Relaxed structures: R-3m GaGeTe(0001) on R-3c Al2O3(0001)

4 cells of GaGeTe(0001) on 3 of Al2O3(0001), with [11-20] along [10-10]; the film is strained by +1.5% and +1.5% in the plane and −0.6% along its normal. The learned potential PET-MAD placed the film on the substrate, for up to three pairs of terminations. DFT then relaxed up to 6 Å on each side of the interface, with the rest of the substrate held and the rest of the film rigid, and the same atoms of each slab alone.

The interface (48 Al, 16 Ga, 16 Ge, 72 O and 16 Te atoms), relaxed in r2SCAN+rVV10:
168
Lattice="0 8.2256 0 -7.1236 -4.1128 0 0 0 51.84" pbc="T T F"
Al -2.374 -1.37 6.807
Al -4.748 2.742 6.807
Al 0.001 2.742 6.807
O -6.32 -2.845 7
O -4.053 -1.332 6.999
O -6.249 0.062 7
O -1.5 0.062 7
O -3.945 1.268 7
O -6.427 2.781 6.999
O -1.678 2.781 6.999
O -3.874 4.175 7
O -1.571 5.381 7
Al -2.374 1.37 7.882
Al -4.749 5.483 7.882
Al 0 5.483 7.882
Al -4.749 0 8.146
Al 0 0 8.146
Al -2.374 4.112 8.146
O -5.489 -1.463 9.146
O -3.112 0.089 9.146
O -5.646 1.371 9.147
O -0.896 1.371 9.147
O -3.115 2.649 9.146
O -5.486 4.202 9.146
O -0.737 4.202 9.146
O -3.271 5.484 9.147
O -0.74 6.762 9.146
Al -4.749 2.741 10.021
Al 0 2.741 10.021
Al -2.374 6.854 10.021
Al -4.749 -2.742 10.478
Al -2.375 1.371 10.478
Al 0 5.484 10.478
O -6.396 -2.631 11.323
O -3.829 -1.371 11.323
O -6.396 -0.111 11.323
O -1.647 -0.111 11.323
O -4.022 1.482 11.323
O -6.203 2.742 11.323
O -1.454 2.742 11.323
O -4.022 4.001 11.323
O -1.647 5.595 11.323
Al -4.749 0 12.162
Al 0 0 12.162
Al -2.374 4.113 12.162
Al -2.374 -1.371 12.644
Al -4.749 2.742 12.644
Al 0 2.742 12.644
O -5.476 -1.259 13.482
O -3.295 0 13.482
O -5.476 1.26 13.482
O -0.727 1.259 13.482
O -3.102 2.853 13.482
O -5.669 4.113 13.482
O -0.92 4.113 13.482
O -3.102 5.372 13.482
O -0.727 6.966 13.482
Al -4.749 -2.742 14.32
Al -2.374 1.371 14.32
Al 0 5.484 14.32
Al -4.749 0 14.803
Al 0 0 14.803
Al -2.374 4.113 14.803
O -6.203 -2.742 15.641
O -4.022 -1.482 15.641
O -6.396 0.111 15.641
O -1.647 0.111 15.641
O -3.829 1.371 15.641
O -6.396 2.63 15.641
O -1.647 2.631 15.641
O -4.022 4.224 15.641
O -1.454 5.484 15.641
Al -2.374 -1.371 16.479
Al -4.749 2.742 16.479
Al 0 2.742 16.479
Al -4.749 -2.742 16.962
Al -2.374 1.371 16.962
Al 0 5.484 16.962
O -5.669 -1.371 17.8
O -3.102 -0.111 17.8
O -5.476 1.482 17.8
O -0.727 1.482 17.8
O -3.295 2.742 17.8
O -5.476 4.001 17.8
O -0.727 4.001 17.8
O -3.102 5.595 17.8
O -0.92 6.855 17.8
Al -4.757 -0.01 18.645
Al -0.008 0.015 18.651
Al -2.36 4.108 18.654
Al -7.122 -1.372 19.121
Al -4.753 2.743 19.06
Al -2.376 6.851 19.118
O -6.385 -2.844 19.968
O -4.025 -1.275 19.962
O -6.225 0.005 19.966
O -1.462 -0.001 19.961
O -4.024 1.313 19.988
O -6.352 2.819 20.024
O -1.644 2.841 19.962
O -3.884 4.089 20.019
O -1.639 5.376 19.983
Al -4.763 -2.724 20.998
Al -2.359 1.377 20.971
Al -0.015 5.456 21.011
Al -4.766 -0.011 21.238
Al -0.018 0.006 21.258
Al -2.353 4.114 21.271
Al -4.756 2.751 21.9
O -5.454 -1.405 22.13
O -3.179 0.104 22.06
O -5.628 1.305 22.112
O -0.882 1.314 22.119
O -3.071 2.697 22.105
O -5.568 4.229 22.135
O -3.238 5.436 22.133
O -0.729 6.812 22.134
O -0.79 4.176 22.168
Al -2.399 -1.346 22.441
Al -7.112 -1.407 22.509
Te -6.678 1.715 25.212
Te -3.115 3.786 25.222
Te -6.69 -2.34 25.29
Te -3.067 -0.402 25.308
Ga -5.495 -0.293 26.491
Ga -1.955 1.754 26.478
Ga -5.466 3.724 26.464
Ga -1.887 5.771 26.535
Ge -5.475 -0.318 28.923
Ge -1.925 1.731 28.914
Ge -5.489 3.801 28.907
Ge -1.917 5.843 28.946
Ge -4.294 -2.373 29.702
Ge -0.732 -0.317 29.702
Ge -4.294 1.74 29.702
Ge -0.732 3.796 29.702
Ga -4.295 -2.372 32.131
Ga -0.734 -0.316 32.131
Ga -4.295 1.74 32.131
Ga -0.734 3.797 32.131
Te -6.671 -2.372 33.366
Te -3.109 -0.316 33.366
Te -6.671 1.741 33.366
Te -3.109 3.797 33.366
Te -4.293 -2.37 36.923
Te -0.731 -0.313 36.923
Te -4.293 1.743 36.923
Te -0.731 3.799 36.923
Ga -6.667 -2.37 38.156
Ga -3.105 -0.314 38.156
Ga -6.667 1.742 38.156
Ga -3.105 3.799 38.156
Ge -6.668 -2.372 40.585
Ge -3.106 -0.316 40.585
Ge -6.668 1.74 40.585
Ge -3.106 3.797 40.585
Ge -5.48 -0.317 41.372
Ge -1.918 1.739 41.372
Ge -5.48 3.796 41.372
Ge -1.918 5.852 41.372
Ga -5.478 -0.317 43.798
Ga -1.916 1.739 43.798
Ga -5.478 3.796 43.798
Ga -1.916 5.852 43.798
Te -4.291 -2.374 45.026
Te -0.729 -0.317 45.026
Te -4.291 1.739 45.026
Te -0.729 3.795 45.026

The strained slab of R-3m GaGeTe(0001) alone (16 Ga, 16 Ge and 16 Te atoms), relaxed in r2SCAN+rVV10:
48
Lattice="0 8.2256 0 -7.1236 -4.1128 0 0 0 33.6" pbc="T T F"
Te -6.771 -2.423 6.918
Te -3.209 -0.367 6.918
Te -6.771 1.69 6.919
Te -3.209 3.746 6.918
Ga -5.584 -0.369 8.15
Ga -2.023 1.688 8.15
Ga -5.585 3.744 8.15
Ga -2.023 5.8 8.15
Ge -5.579 -0.357 10.581
Ge -2.017 1.699 10.581
Ge -5.579 3.755 10.581
Ge -2.017 5.812 10.581
Ge -4.39 -2.411 11.358
Ge -0.828 -0.354 11.358
Ge -4.39 1.702 11.358
Ge -0.828 3.759 11.358
Ga -4.391 -2.41 13.787
Ga -0.829 -0.354 13.787
Ga -4.391 1.703 13.787
Ga -0.829 3.759 13.787
Te -6.767 -2.41 15.022
Te -3.205 -0.353 15.022
Te -6.767 1.703 15.022
Te -3.205 3.76 15.022
Te -4.388 -2.407 18.579
Te -0.827 -0.351 18.579
Te -4.388 1.705 18.579
Te -0.827 3.762 18.579
Ga -6.762 -2.408 19.813
Ga -3.201 -0.352 19.813
Ga -6.762 1.705 19.813
Ga -3.201 3.761 19.813
Ge -6.764 -2.41 22.241
Ge -3.202 -0.354 22.241
Ge -6.764 1.703 22.241
Ge -3.202 3.759 22.241
Ge -5.576 -0.355 23.028
Ge -2.014 1.702 23.028
Ge -5.576 3.758 23.028
Ge -2.014 5.814 23.028
Ga -5.574 -0.355 25.454
Ga -2.012 1.702 25.454
Ga -5.574 3.758 25.454
Ga -2.012 5.814 25.454
Te -4.387 -2.411 26.682
Te -0.825 -0.355 26.682
Te -4.387 1.701 26.682
Te -0.825 3.758 26.682
